Relaxed structures: amorphous La72Ti19Nb9 oxide

A learned potential made each cell by melting and quenching, and DFT then relaxed it at 0 K.

A cell of the glass, with its volume free (La27Nb3O62Ti7), relaxed in r2SCAN+rVV10:
99
Lattice="11.4697 0 0 0 11.4697 0 0 0 11.4697" pbc="T T T"
O 2.985 10.917 0.329
O 1.564 1.925 0.481
O 11.136 4.78 0.509
La 8.983 5.791 0.588
La 5.201 0.61 0.705
La 9.562 0.74 0.718
O 7.305 4.152 0.74
O 10.293 7.726 0.757
O 0.254 10.925 0.792
O 2.514 4.539 1.002
O 3.334 7.305 1.069
La 4.969 5.129 1.295
La 7.396 9.215 1.337
O 7.433 1.462 1.593
Nb 1.843 0.194 1.832
O 6.741 6.869 1.871
O 9.666 2.793 2.075
Ti 7.866 3.109 2.308
La 0.649 3.455 2.322
La 10.97 9.229 2.36
O 9.051 10.609 2.445
O 3.572 0.894 2.539
O 5.975 10.664 2.533
O 5.537 3.25 2.599
O 1.043 7.192 2.834
Ti 2.93 7.309 2.863
O 0.592 1.124 2.969
O 8.681 5.189 2.996
O 1.85 10.211 3.049
O 3.542 5.731 3.342
Ti 7.546 6.544 3.472
O 2.693 3.062 3.624
O 8.768 7.872 3.668
Ti 4.424 2.5 3.793
O 4.095 8.308 3.837
La 7.557 0.273 4.063
O 7.839 2.756 4.148
La 4.186 10.568 4.127
O 0.19 4.483 4.425
La 10.727 6.615 4.474
O 5.321 1.085 4.725
O 6.389 6.284 4.82
O 11.022 8.99 4.789
La 0.531 11.082 5.192
La 9.899 3.137 5.299
La 2.512 4.641 5.27
O 4.666 3.542 5.353
O 6.773 9.634 5.353
O 9.494 11.432 5.543
O 9.043 5.376 5.923
La 8.886 9.166 6.042
O 2.689 0.591 6.053
La 5.1 7.885 6.106
La 6.798 4.34 6.249
O 3.007 9.254 6.188
O 0.119 1.733 6.267
O 3.041 6.397 6.78
O 10.996 6.965 6.863
O 8.09 2.382 6.982
La 4.79 1.714 7.098
O 2.543 3.22 7.245
O 4.989 10.835 7.315
Ti 1.607 1.687 7.449
Ti 3.175 10.623 7.404
O 5.834 6.117 7.52
O 0.952 10.563 7.521
O 10.457 4.045 7.684
La 9.687 0.982 7.849
Nb 9.733 5.816 7.782
La 1.528 8.004 7.827
O 8.48 7.459 7.96
O 5.547 3.53 8.203
O 8.958 10.29 8.188
O 2.943 0.83 8.558
La 3.773 5.073 8.621
O 5.823 8.349 8.778
O 0.404 1.553 8.92
O 8.039 5.097 8.853
O 3.048 9.604 8.972
Nb 6.821 6.723 9.121
La 6.758 10.499 9.149
O 10.593 6.113 9.525
O 2.624 6.856 9.655
O 6.099 1.025 9.863
La 11.084 3.577 9.888
O 1.946 4.046 9.891
La 9.761 8.671 9.879
La 6.978 3.1 9.989
O 0.577 8.736 10.027
La 1.38 11.026 10.016
O 9.241 2.092 10.148
O 5.501 5.963 10.303
La 4.128 8.468 10.644
O 7.821 7.447 10.656
O 8.618 10.35 11.062
O 4.527 3.127 11.206
Ti 2.719 3.225 11.289
O 5.789 9.965 11.251
La 1.073 6.603 11.417

A cell of the glass, with its volume free (La26Nb4O63Ti7), relaxed in r2SCAN+rVV10:
100
Lattice="11.4807 0 0 0 11.4807 0 0 0 11.4807" pbc="T T T"
O 0.82 3.865 0.425
La 7.761 7.925 0.484
Nb 11.421 8.259 0.547
O 1.528 6.942 0.705
O 4.84 0.049 0.823
La 2.917 2.831 0.993
O 1.505 1.059 1.059
O 5.315 2.97 1.126
O 7.523 5.711 1.078
O 1.221 9.601 1.242
La 10.89 1.971 1.394
La 3.376 8.207 1.401
O 7.733 11.358 1.588
O 5.736 7.6 1.821
O 9.934 4.181 1.978
La 5.687 5.052 2.233
O 10.78 7.947 2.327
O 10.323 11.246 2.257
La 0.396 5.485 2.427
La 5.958 1.15 2.638
O 3.054 4.698 2.601
O 7.789 9.002 2.99
Ti 8.711 10.811 3.062
O 3.423 2.194 3.351
La 0.494 10.085 3.41
O 0.904 3.283 3.467
O 4.78 9.472 3.49
O 6.71 3.2 3.641
O 2.01 8.151 3.633
Nb 6.136 8.205 3.566
O 10.08 2.073 3.748
O 4.475 6.696 3.889
O 7.137 6.369 3.988
La 8.812 4.053 4.075
Ti 2.712 3.833 4.195
O 7.87 0.326 4.326
O 10.456 5.784 4.375
O 9.847 9.823 4.511
La 9.178 7.6 4.602
Ti 2.84 6.971 4.67
O 2.288 11.155 4.707
O 5.015 0.695 4.795
Ti 3.265 1.161 4.893
Ti 11.455 2.324 4.859
O 1.764 5.479 4.868
O 4.058 3.996 5.525
O 11.405 0.539 5.58
O 1.952 2.406 5.606
O 6.264 8.336 5.59
La 4.337 9.887 5.814
La 5.546 5.882 5.943
O 10.617 3.393 6.029
La 6.689 2.092 6.07
O 7.312 4.396 6.301
O 3.447 7.5 6.266
La 9.095 11.073 6.477
La 0.035 5.512 6.617
O 3.424 0.578 6.894
O 9.46 7.03 6.912
O 2.079 9.69 6.938
Nb 1.222 11.335 6.891
O 6.266 11.168 6.977
O 8.712 1.637 7.325
O 11.2 10.51 7.67
La 2.976 2.865 7.864
O 5.347 2.13 8.017
Ti 5.012 0.258 8.225
La 8.102 5.455 8.232
O 1.276 1.089 8.342
O 1.009 3.916 8.255
O 5.705 6.474 8.312
O 0.628 6.953 8.273
O 4.514 9.787 8.338
La 6.673 8.867 8.505
La 10.596 2.324 8.575
O 8.636 10.066 8.589
La 2.649 8.217 8.697
La 10.283 8.38 8.916
O 3.157 5.926 8.966
O 10.008 4.509 9.166
O 6.293 0.092 9.677
O 8.167 7.328 9.671
O 3.781 0.513 9.818
Nb 4.798 5.442 9.836
O 6.586 4.543 9.926
O 3.943 3.696 10.103
La 0.953 5.386 10.141
O 0.744 8.915 10.197
La 6.027 2.34 10.471
O 10.795 0.842 10.555
La 1.458 11.18 10.7
O 6.297 9.312 10.822
Ti 4.864 10.617 10.807
La 8.653 11.334 10.779
O 3.436 9.415 10.907
O 8.371 2.269 11.05
O 10.599 6.598 11.267
La 8.982 4.551 11.396
O 4.55 6.261 11.429
O 9.818 9.231 11.375

A cell of the glass, with its volume free (La27Nb3O62Ti7), relaxed in r2SCAN+rVV10:
99
Lattice="11.4579 0 0 0 11.4579 0 0 0 11.4579" pbc="T T T"
O 3.624 8.419 0.037
La 7.397 1.674 0.234
O 2.544 1.727 0.324
O 5.427 5.918 0.267
O 9.324 11.362 0.441
O 9.598 2.78 0.517
O 10.09 5.995 0.59
O 1.655 6.244 0.618
La 0.003 1.255 0.846
La 10.251 9.03 0.883
La 5.78 9.299 0.906
La 2.248 4.066 1.159
O 0.871 10.199 1.282
O 4.684 3.576 1.439
O 8.042 8.447 1.351
O 6.385 11.379 1.681
O 7.72 5.593 2.117
La 2.883 7.723 2.119
La 4.058 0.706 2.206
O 0.377 3.088 2.47
La 9.409 4.046 2.517
O 7.828 2.106 2.757
O 3.092 5.565 2.807
O 5.367 7.729 2.78
La 5.501 5.189 2.906
La 8.39 11.302 2.915
O 10.812 0.575 2.975
O 3.527 10.018 3.189
La 8.145 7.423 3.559
O 10.176 8.882 3.569
O 2.128 1.198 3.652
La 1.087 10.427 3.799
O 1.235 7.723 3.855
O 5.288 1.597 3.951
O 10.166 6.046 4.12
Nb 0.268 2.08 4.205
O 7.48 9.59 4.305
Ti 6.948 2.222 4.528
O 10.123 3.038 4.6
O 7.188 4.036 4.556
O 4.37 4.199 4.724
Ti 11.135 7.565 4.739
La 5.223 8.999 4.819
La 2.432 5.442 4.987
O 7.998 0.788 5.241
O 1.313 3.257 5.301
O 11.444 0.578 5.427
O 6.694 6.954 5.512
La 3.631 2.109 5.584
O 3.665 7.403 5.573
O 0.068 9.15 5.855
La 9.285 10.089 5.873
La 10.291 4.656 6.227
O 0.485 6.436 6.223
O 9.327 7.63 6.246
O 6.081 2.374 6.378
O 2.567 11.236 6.526
La 5.724 4.65 6.571
O 5.259 10.83 6.564
La 2.092 8.335 6.948
O 3.416 3.946 7.131
O 8.242 5.194 7.241
Nb 7.655 7.023 7.219
O 7.445 9.174 7.514
La 7.072 0.727 7.639
La 0.451 0.567 7.762
Nb 3.902 10.991 7.853
O 9.577 11.171 7.933
O 11.259 3.112 7.957
O 5.982 6.53 8.086
La 10.733 7.961 8.52
O 2.234 6.773 8.641
O 3.751 9.288 8.605
O 0.838 9.715 8.551
O 4.895 0.914 8.678
La 1.794 4.47 8.67
O 8.475 7.31 9.04
O 2.497 0.45 9.185
O 10.984 5.77 9.237
Ti 7.631 9.161 9.365
O 8.52 1.628 9.517
La 9.88 3.577 9.812
La 4.297 6.987 9.777
O 7.29 10.888 9.846
Ti 9.414 11.425 9.885
O 11.099 0.67 10.024
O 9.422 9.463 10.018
O 3.715 4.48 10.232
O 6.394 8.267 10.365
Ti 3.768 1.138 10.477
La 1.958 9.805 10.585
O 7.113 4.062 10.808
O 0.158 7.984 10.755
O 5.248 2.144 10.891
O 0.602 4.098 10.865
Ti 0.134 6.085 11.064
Ti 5.238 4.096 11.21
La 7.721 6.336 11.336
O 4.113 11.094 11.354

A cell of the glass, with its volume free (La27Nb3O62Ti7), relaxed in r2SCAN+rVV10:
99
Lattice="11.4125 0 0 0 11.4125 0 0 0 11.4125" pbc="T T T"
O 10.034 6.689 0.231
Nb 0.079 2.071 0.322
La 2.702 6.908 0.29
O 0.154 0.14 0.477
La 4.294 1.791 0.477
O 6.467 2.78 0.455
O 1.648 2.582 1.143
La 8.032 7.783 1.163
O 3.77 11.083 1.215
O 5.645 8.831 1.504
O 7.62 5.357 1.592
O 7.013 0.308 1.707
O 10.166 2.304 1.711
La 9.319 11.186 1.72
O 4.584 6.115 1.778
O 10.974 9.03 1.843
La 10.606 5.045 1.872
La 1.68 10.23 2.02
O 1.454 5.851 2.055
O 3.07 8.283 2.354
La 3.164 4.173 2.532
O 4.345 2.253 2.747
La 7.294 2.434 2.67
Ti 4.837 7.616 2.724
O 9.629 6.807 3.079
La 5.402 10.885 3.061
O 6.743 7.337 3.277
O 8.77 9.45 3.351
Ti 10.301 8.467 3.533
Nb 7.375 5.481 3.573
O 0.433 0.095 3.713
O 8.84 1.026 3.811
O 8.829 4.201 3.809
O 5.907 4.431 3.766
La 10.74 2.213 4.147
La 1.925 6.976 4.215
O 0.609 8.833 4.336
O 6.239 1.323 4.359
O 0.155 4.504 4.353
O 4.281 7.456 4.571
O 3.287 11 4.551
O 3.276 4.689 4.862
O 1.859 1.981 5.047
Ti 1.658 0.189 5.07
O 6.019 10.123 5.204
La 4.415 2.238 5.279
O 7.517 6.074 5.435
O 9.792 7.899 5.427
La 7.524 8.487 5.441
La 9.917 5.577 5.798
La 7.761 0.695 5.952
La 4.985 5.712 6.213
O 10.097 1.792 6.304
La 1.569 4.002 6.296
O 0.803 6.438 6.277
O 6.067 3.567 6.496
La 4.179 9.869 6.663
O 1.417 10.97 6.768
La 11.058 9.187 6.886
O 5.189 0.703 6.994
O 8.642 10.107 6.956
O 5.683 7.857 7.204
O 8.7 4.421 7.545
O 3.298 2.546 7.596
O 2.809 5.484 7.809
O 2.002 8.401 7.872
Ti 7.023 3.75 8.017
O 0.082 4.285 8.111
Ti 1.388 6.753 8.1
O 7.72 1.827 8.21
La 10.047 2.42 8.426
O 6.108 5.474 8.444
O 10.801 7.32 8.448
Ti 4.482 1.452 8.553
O 3.831 10.804 8.769
O 10.78 10.232 9.045
Nb 6.13 7.391 9.052
O 5.555 2.903 9.258
La 8.392 10.611 9.306
La 1.581 11.175 9.315
O 6.514 9.216 9.389
La 2.149 3.834 9.637
La 9.804 5.496 9.662
O 0.508 1.842 9.794
O 7.891 3.829 9.936
O 3.132 1.548 9.968
O 1.306 6.256 9.989
O 5.969 0.565 10.213
O 7.544 6.814 10.22
O 4.694 7.34 10.223
Ti 7.214 2.007 10.304
O 8.841 1.206 10.615
La 11.101 8.605 10.773
La 4.707 9.894 10.844
O 10.96 3.891 11.084
La 6.029 4.927 11.125
O 2.024 9.247 11.103
O 8.936 9.547 11.318
O 3.657 4.339 11.403

A cell of the glass, with its volume free (La26Nb4O63Ti7), relaxed in r2SCAN+rVV10:
100
Lattice="11.5315 0 0 0 11.5315 0 0 0 11.5315" pbc="T T T"
La 4.59 0.163 0.195
O 5.93 7.2 0.388
La 10.593 10.72 0.378
O 7.962 3.243 0.489
O 0.54 1.579 0.622
O 9.006 0.8 0.843
La 2.196 8.7 0.842
O 8.582 9.501 0.812
Nb 4.414 6.148 0.938
Nb 1.893 3.191 1.022
O 0.419 4.547 1.014
O 3.35 1.875 1.386
O 8.63 6.344 1.395
Ti 7.537 10.958 1.504
La 10.082 2.909 1.759
O 3.122 4.534 1.802
La 10.768 6.82 1.786
O 6.051 9.853 1.794
O 6.567 1.019 1.936
La 5.611 3.187 1.854
O 3.497 10.563 1.89
O 0.538 10.058 1.973
O 3.909 7.711 2.241
O 5.56 5.526 2.574
La 7.026 7.481 2.601
La 1.742 0.381 2.658
O 1.418 7.023 2.804
O 1.138 2.77 2.968
O 7.932 3.589 3.131
Ti 4.765 9.964 3.287
O 8.31 10.718 3.308
O 9.918 1.623 3.578
O 10.466 4.968 3.583
O 10.129 8.169 3.741
La 1.575 4.798 3.925
Ti 2.763 7.693 3.867
O 5.705 8.655 4.234
O 3.054 9.493 4.225
O 5.403 2.821 4.265
Ti 8.802 4.589 4.335
La 7.535 1.482 4.354
Nb 9.536 9.785 4.385
O 5.22 11.288 4.386
O 7.655 6 4.517
O 3.65 6.375 4.695
O 1.806 0.644 4.955
La 5.499 5.034 4.963
O 10.755 10.942 5.186
La 11.265 1.937 5.333
O 1.532 7.624 5.447
O 8.822 3.314 5.673
La 3.886 1.679 5.806
O 2.971 4.069 5.763
O 8.512 9.228 5.785
O 0.324 4.39 5.997
La 1.452 10.05 5.961
La 6.205 9.736 6.228
La 10.854 6.879 6.286
O 7.421 0.351 6.398
O 5.672 6.567 6.975
O 8.924 5.819 7.134
La 3.14 6.779 7.117
O 11.005 9.041 7.12
Ti 1.664 3.901 7.242
O 4.444 11.105 7.275
O 2.049 2.173 7.376
O 10.563 1.427 7.49
O 5.161 2.487 7.556
La 9.473 10.899 7.651
Ti 7.264 6.113 7.87
O 2.876 8.87 7.948
O 0.711 6.698 8.141
O 1.568 11.064 8.06
La 9.423 3.566 8.154
O 2.77 4.898 8.416
O 7.34 10.052 8.414
La 6.31 0.751 8.509
O 0.287 3.624 8.622
O 7.031 4.551 8.724
Nb 3.35 10.62 8.853
La 0.587 8.858 9.169
La 0.848 1.39 9.312
O 7.556 7.129 9.317
O 8.359 1.706 9.494
La 4.375 3.495 9.486
O 3.505 0.894 9.588
O 10.738 10.782 9.652
O 4.845 10.037 9.924
O 9.855 4.855 10.154
La 0.643 5.346 10.162
La 6.924 9.021 10.469
O 2.211 10.131 10.506
O 2.18 3.349 10.705
O 5.86 2.047 10.772
La 7.743 5.37 11.013
Ti 7.702 1.651 11.181
O 6.97 11.311 11.165
O 3.009 6.629 11.341
O 0.158 7.806 11.304
O 5.208 4.687 11.457

A cell of the glass, with its volume free (La27Nb3O62Ti7), relaxed in r2SCAN+rVV10:
99
Lattice="11.5572 0 0 0 11.5572 0 0 0 11.5572" pbc="T T T"
O 5.486 1.568 0.605
La 10.3 7.223 0.788
O 8.23 8.696 0.774
O 10.994 0.543 0.88
O 2.469 0.46 1.094
O 1.959 3.103 1.196
O 2.923 9.289 1.186
O 10.336 4.898 1.449
O 4.781 6.975 1.358
La 0.77 10.259 1.573
La 4.539 10.906 1.563
O 1.308 6.967 1.688
O 8.346 2.887 1.887
O 7.466 6.007 1.939
O 8.613 11.448 2.126
O 5.088 4.028 2.305
Ti 5.714 5.75 2.324
La 0.853 4.848 2.521
O 10.533 8.983 2.52
Ti 2.363 1.793 2.565
La 10.003 1.431 2.9
La 8.159 9.431 3.017
La 6.335 1.963 3.126
La 3.253 7.759 3.076
O 3.892 1.066 3.206
O 1.045 0.837 3.436
La 8.854 4.718 3.451
O 6.33 11.151 3.51
O 2.202 3.272 3.823
O 1.301 9.229 3.842
O 10.581 6.657 3.882
O 4.23 9.684 3.852
O 5.227 6.207 4.017
O 10.975 3.882 4.226
Nb 11.197 8.398 4.317
O 8.131 2.685 4.481
O 6.602 8.627 4.537
O 2.234 6.457 4.889
La 2.66 10.96 4.917
O 9.787 9.483 4.957
Ti 5.909 10.279 5.048
La 3.972 4.334 5.05
O 10.397 0.813 5.293
O 5.441 2.553 5.273
La 0.795 2.469 5.595
O 8.313 5.337 5.757
O 7.699 10.777 5.88
La 6.503 6.975 6.122
O 0.142 7.813 6.088
La 10.765 5.597 6.161
Ti 9.653 11.046 6.168
O 4.645 11.082 6.186
La 7.222 3.221 6.484
Ti 2.192 7.434 6.484
O 2.691 3.371 6.717
O 1.743 0.602 6.773
O 5.55 4.833 6.824
O 2.265 9.426 6.762
O 4.035 7.383 6.938
O 6.367 9.155 7.274
O 11.016 10.308 7.255
O 11.227 3.621 7.373
O 8.797 0.411 7.636
O 1.618 6.291 7.726
La 3.773 1.746 7.887
Ti 7.437 10.527 7.912
O 9.746 6.529 8.013
La 4.283 9.535 8.234
Nb 1.211 10.847 8.164
La 9.967 2.098 8.625
O 6.828 6.673 8.611
O 6.074 11.483 8.733
O 8.355 3.95 8.797
La 4.522 5.761 8.769
Ti 8.355 5.774 8.901
La 10.724 8.424 8.975
O 8.523 9.688 9.12
O 2.844 11.451 9.062
O 0.044 0.379 9.227
O 1.388 9.236 9.192
La 0.953 4.693 9.37
O 5.358 2.352 9.602
O 2.551 2.848 9.692
O 4.45 7.893 9.893
O 10.913 3.134 10.44
O 0.138 6.708 10.404
Nb 6.296 0.943 10.526
O 2.879 5.47 10.499
O 8.113 1.404 10.557
O 8.695 6.194 10.638
O 5.808 5.171 10.846
La 1.168 1.513 11
La 6.526 7.43 11.147
La 2.293 7.64 11.066
O 10.975 9.3 11.301
O 6.187 10.743 11.293
La 9.124 10.76 11.446
La 4.211 3.64 11.474
La 8.796 3.836 11.502
